Relaxed structures: Fd-3m Si(100) on I41/a BaWO4(001)

2 cells of Si(100) on 1 of BaWO4(001), with [010] along [100]; the film is strained by +3.3% and +3.3% in the plane and −2.8% along its normal. The learned potential PET-MAD placed the film on the substrate, for up to three pairs of terminations. DFT then relaxed up to 6 Å on each side of the interface, with the rest of the substrate held and the rest of the film rigid, and the same atoms of each slab alone.

The strained slab of Fd-3m Si(100) alone (H4Si34), relaxed in r2SCAN+rVV10:
38
Lattice="5.609 0 0 0 5.609 0 0 0 35.84" pbc="T T F"
Si 1.901 1.956 6.842
Si 3.494 0.362 6.878
Si 5.512 1.154 7.809
Si 2.702 3.954 7.809
Si 4.17 2.618 9.179
Si 1.238 5.295 9.179
Si 2.704 1.151 10.455
Si 5.509 3.955 10.579
Si 1.301 2.552 11.847
Si 4.105 5.356 11.847
Si 5.508 1.149 13.167
Si 2.703 3.954 13.167
Si 4.105 2.552 14.486
Si 1.301 5.356 14.486
Si 2.703 1.149 15.806
Si 5.508 3.954 15.806
Si 1.301 2.552 17.125
Si 4.105 5.356 17.125
Si 5.508 1.149 18.445
Si 2.703 3.954 18.445
Si 4.105 2.552 19.764
Si 1.301 5.356 19.764
Si 2.703 1.149 21.084
Si 5.508 3.954 21.084
Si 1.301 2.552 22.403
Si 4.105 5.356 22.403
Si 5.509 1.147 23.72
Si 2.705 3.952 23.72
Si 4.122 2.564 25.04
Si 1.317 5.369 25.04
Si 2.724 1.162 26.362
Si 5.528 3.967 26.362
Si 1.105 2.348 27.62
Si 3.91 5.152 27.62
H 0.07 1.319 27.894
H 2.875 4.124 27.894
H 1.546 2.788 28.969
H 4.35 5.593 28.969
